Relaxed structures: R-3m NaInSe2(11-20) on P63/mmc WSe2(0001)

2 cells of NaInSe2(11-20) on 10 of WSe2(0001), with [1-100] along [11-20]; the film is strained by +4.1% and −4.7% in the plane and +1.1% along its normal. The learned potential PET-MAD placed the film on the substrate, for up to three pairs of terminations. DFT then relaxed up to 6 Å on each side of the interface, with the rest of the substrate held and the rest of the film rigid, and the same atoms of each slab alone.

The interface (24 In, 24 Na, 128 Se and 40 W atoms), relaxed in r2SCAN+rVV10:
216
Lattice="-6.5986 0 0 -1.6497 -14.2865 0 0 0 64" pbc="T T F"
Se -6.592 -13.341 7.657
Se -3.293 -13.341 7.657
Se -4.942 -10.484 7.657
Se -1.643 -10.484 7.657
Se -6.592 -7.626 7.657
Se -3.293 -7.626 7.657
Se -4.942 -4.769 7.657
Se -1.643 -4.769 7.657
Se -6.592 -1.912 7.657
Se -3.293 -1.912 7.657
W -4.945 -12.388 9.321
W -1.646 -12.388 9.321
W -6.595 -9.531 9.321
W -3.296 -9.531 9.321
W -4.945 -6.674 9.321
W -1.646 -6.674 9.321
W -6.595 -3.817 9.321
W -3.296 -3.817 9.321
W -4.945 -0.959 9.321
W -1.646 -0.959 9.321
Se -6.595 -13.341 10.982
Se -3.296 -13.341 10.982
Se -4.945 -10.484 10.982
Se -1.646 -10.484 10.982
Se -6.595 -7.627 10.982
Se -3.296 -7.627 10.982
Se -4.945 -4.769 10.982
Se -1.646 -4.769 10.982
Se -6.595 -1.912 10.982
Se -3.296 -1.912 10.982
Se -4.949 -12.382 14.297
Se -1.65 -12.382 14.297
Se -6.599 -9.524 14.297
Se -3.299 -9.524 14.297
Se -4.949 -6.667 14.297
Se -1.65 -6.667 14.297
Se -6.599 -3.81 14.297
Se -3.299 -3.81 14.297
Se -4.949 -0.952 14.297
Se -1.65 -0.952 14.297
W -6.599 -13.334 15.964
W -3.299 -13.334 15.964
W -4.949 -10.477 15.964
W -1.65 -10.477 15.964
W -6.599 -7.619 15.964
W -3.299 -7.619 15.964
W -4.949 -4.762 15.964
W -1.65 -4.762 15.964
W -6.599 -1.905 15.964
W -3.299 -1.905 15.964
Se -4.949 -12.382 17.63
Se -1.65 -12.382 17.63
Se -6.599 -9.524 17.63
Se -3.299 -9.524 17.63
Se -4.949 -6.667 17.63
Se -1.65 -6.667 17.63
Se -6.599 -3.81 17.63
Se -3.299 -3.81 17.63
Se -4.949 -0.952 17.63
Se -1.65 -0.952 17.63
Se -6.599 -13.334 20.839
Se -3.299 -13.334 20.839
Se -4.949 -10.477 20.839
Se -1.65 -10.477 20.839
Se -6.599 -7.619 20.839
Se -3.299 -7.619 20.839
Se -4.949 -4.762 20.839
Se -1.65 -4.762 20.839
Se -6.599 -1.905 20.839
Se -3.299 -1.905 20.839
W -4.949 -12.382 22.505
W -1.65 -12.382 22.505
W -6.599 -9.524 22.505
W -3.299 -9.524 22.505
W -4.949 -6.667 22.505
W -1.65 -6.667 22.505
W -6.599 -3.81 22.505
W -3.299 -3.81 22.505
W -4.949 -0.952 22.505
W -1.65 -0.952 22.505
Se -6.599 -13.334 24.172
Se -3.299 -13.334 24.172
Se -4.949 -10.477 24.172
Se -1.65 -10.477 24.172
Se -6.599 -7.619 24.172
Se -3.299 -7.619 24.172
Se -4.949 -4.762 24.172
Se -1.65 -4.762 24.172
Se -6.599 -1.905 24.172
Se -3.299 -1.905 24.172
Se -4.99 -12.384 27.449
Se -1.676 -12.392 27.444
Se -6.622 -9.526 27.445
Se -1.682 -0.964 27.447
Se -3.333 -9.52 27.455
Se -4.968 -6.667 27.461
Se -1.677 -6.667 27.466
Se -6.632 -3.817 27.475
Se -3.325 -3.822 27.468
Se -4.989 -0.957 27.459
W -6.632 -13.339 29.129
W -3.336 -13.336 29.101
W -4.981 -10.482 29.12
W -1.677 -10.482 29.1
W -6.617 -7.628 29.118
W -3.326 -7.622 29.136
W -4.976 -4.769 29.133
W -1.679 -4.77 29.145
W -6.634 -1.905 29.132
W -3.337 -1.906 29.116
Se -4.974 -12.385 30.784
Se -1.696 -12.381 30.775
Se -6.636 -9.537 30.781
Se -3.318 -9.542 30.784
Se -4.978 -6.671 30.802
Se -1.661 -6.688 30.787
Se -6.624 -3.811 30.807
Se -3.334 -3.802 30.802
Se -4.982 -0.956 30.799
Se -1.696 -0.942 30.769
Na -2.485 -10.917 33.888
Se -5.105 -8.728 33.943
Na -5.071 -3.732 33.912
Se -6.635 -13.027 33.971
Se -2.604 -5.811 34.017
Se -0.887 -1.659 34.031
In -7.149 -7.281 34.489
In -2.941 -0.192 34.505
Na -5.848 -10.873 35.897
In -3.842 -7.314 35.917
In -6.247 -0.163 35.935
Na -1.75 -3.742 35.961
Se -3.419 -12.737 36.103
Se -1.72 -9.025 36.092
Se -5.948 -5.588 36.127
Se -4.142 -1.892 36.13
Se -6.799 -12.92 38.058
Se -4.939 -8.843 38.052
In -7.117 -7.305 38.144
Se -2.707 -5.786 38.071
Se -0.785 -1.695 38.075
In -2.972 -0.173 38.149
Na -2.562 -10.881 38.178
Na -5.049 -3.739 38.188
Se -3.558 -12.872 40.107
Na -5.867 -10.882 40.106
Se -1.583 -8.893 40.106
In -3.806 -7.311 40.107
Se -6.032 -5.729 40.107
Na -1.743 -3.739 40.106
Se -4.057 -1.749 40.106
In -6.281 -0.167 40.107
Se -6.857 -12.872 42.119
Na -2.568 -10.882 42.118
Se -4.882 -8.893 42.118
In -7.106 -7.311 42.119
Se -2.733 -5.729 42.119
Na -5.043 -3.739 42.118
Se -0.758 -1.749 42.118
In -2.981 -0.167 42.119
Se -3.558 -12.872 44.131
Na -5.867 -10.882 44.131
Se -1.583 -8.893 44.131
In -3.806 -7.311 44.132
Se -6.032 -5.729 44.131
Na -1.743 -3.739 44.131
Se -4.057 -1.749 44.131
In -6.281 -0.167 44.132
Se -6.857 -12.872 46.144
Na -2.568 -10.882 46.143
Se -4.882 -8.893 46.143
In -7.106 -7.311 46.144
Se -2.733 -5.729 46.144
Na -5.043 -3.739 46.143
Se -0.758 -1.749 46.143
In -2.981 -0.167 46.144
Se -3.558 -12.872 48.156
Na -5.867 -10.882 48.155
Se -1.583 -8.893 48.155
In -3.806 -7.311 48.156
Se -6.032 -5.729 48.156
Na -1.743 -3.739 48.155
Se -4.057 -1.749 48.155
In -6.281 -0.167 48.156
Se -6.857 -12.872 50.169
Na -2.568 -10.882 50.168
Se -4.882 -8.893 50.168
In -7.106 -7.311 50.169
Se -2.733 -5.729 50.169
Na -5.043 -3.739 50.168
Se -0.758 -1.749 50.168
In -2.981 -0.167 50.169
Na -5.86 -10.887 52.08
In -3.803 -7.312 52.112
Na -1.736 -3.744 52.08
In -6.278 -0.169 52.112
Se -3.506 -12.936 52.223
Se -1.628 -8.835 52.222
Se -5.981 -5.793 52.223
Se -4.102 -1.692 52.222
Se -6.738 -12.759 54.146
Se -4.998 -9.013 54.144
Se -2.614 -5.615 54.146
Se -0.874 -1.87 54.144
Na -2.565 -10.883 54.354
In -7.106 -7.314 54.418
Na -5.039 -3.74 54.354
In -2.982 -0.171 54.418
In -3.809 -7.313 55.792
In -6.284 -0.17 55.792
Na -5.856 -10.891 56.166
Na -1.732 -3.748 56.166
Se -3.368 -12.99 56.349
Se -1.773 -8.776 56.349
Se -5.843 -5.847 56.349
Se -4.247 -1.633 56.349

The strained slab of R-3m NaInSe2(11-20) alone (24 In, 24 Na and 48 Se atoms), relaxed in r2SCAN+rVV10:
96
Lattice="-6.5986 0 0 -1.6497 -14.2865 0 0 0 35.84" pbc="T T F"
Se -6.665 -13.004 6.725
Se -5.08 -8.753 6.712
Se -2.55 -5.855 6.723
Se -0.943 -1.616 6.723
Na -2.464 -10.932 6.851
Na -5.062 -3.737 6.852
In -7.113 -7.305 7.275
In -2.979 -0.168 7.282
Na -5.845 -10.871 8.691
In -3.814 -7.312 8.658
Na -1.749 -3.741 8.695
In -6.28 -0.169 8.67
Se -3.447 -12.749 8.919
Se -1.697 -9.015 8.915
Se -5.927 -5.604 8.922
Se -4.165 -1.874 8.918
Se -6.815 -12.927 10.841
Se -4.927 -8.838 10.841
Se -2.695 -5.785 10.842
Se -0.8 -1.696 10.842
In -7.11 -7.31 10.941
In -2.983 -0.168 10.945
Na -2.568 -10.88 10.979
Na -5.045 -3.741 10.98
Se -3.559 -12.871 12.894
Na -5.869 -10.881 12.893
Se -1.585 -8.892 12.893
In -3.808 -7.31 12.894
Se -6.034 -5.728 12.894
Na -1.745 -3.738 12.893
Se -4.059 -1.749 12.893
In -6.283 -0.167 12.894
Se -6.859 -12.871 14.907
Na -2.57 -10.881 14.906
Se -4.884 -8.892 14.906
In -7.107 -7.31 14.907
Se -2.735 -5.728 14.907
Na -5.045 -3.738 14.906
Se -0.76 -1.749 14.906
In -2.983 -0.167 14.907
Se -3.559 -12.871 16.919
Na -5.869 -10.881 16.918
Se -1.585 -8.892 16.918
In -3.808 -7.31 16.919
Se -6.034 -5.728 16.919
Na -1.745 -3.738 16.918
Se -4.059 -1.749 16.918
In -6.283 -0.167 16.919
Se -6.859 -12.871 18.931
Na -2.57 -10.881 18.93
Se -4.884 -8.892 18.93
In -7.107 -7.31 18.931
Se -2.735 -5.728 18.931
Na -5.045 -3.738 18.93
Se -0.76 -1.749 18.93
In -2.983 -0.167 18.931
Se -3.559 -12.871 20.944
Na -5.869 -10.881 20.943
Se -1.585 -8.892 20.943
In -3.808 -7.31 20.944
Se -6.034 -5.728 20.944
Na -1.745 -3.738 20.943
Se -4.059 -1.749 20.943
In -6.283 -0.167 20.944
Se -6.859 -12.871 22.956
Na -2.57 -10.881 22.955
Se -4.884 -8.892 22.955
In -7.107 -7.31 22.956
Se -2.735 -5.728 22.956
Na -5.045 -3.738 22.955
Se -0.76 -1.749 22.955
In -2.983 -0.167 22.956
Na -5.862 -10.887 24.867
In -3.805 -7.312 24.899
Na -1.738 -3.744 24.867
In -6.28 -0.169 24.899
Se -3.508 -12.936 25.011
Se -1.63 -8.835 25.009
Se -5.983 -5.793 25.011
Se -4.104 -1.692 25.009
Se -6.74 -12.758 26.933
Se -5 -9.013 26.932
Se -2.616 -5.615 26.933
Se -0.876 -1.87 26.932
Na -2.567 -10.883 27.142
Na -5.041 -3.74 27.142
In -7.108 -7.313 27.206
In -2.984 -0.17 27.206
In -3.811 -7.312 28.579
In -6.286 -0.169 28.579
Na -5.858 -10.891 28.953
Na -1.734 -3.748 28.953
Se -3.37 -12.99 29.136
Se -1.775 -8.776 29.136
Se -5.845 -5.847 29.136
Se -4.249 -1.632 29.136
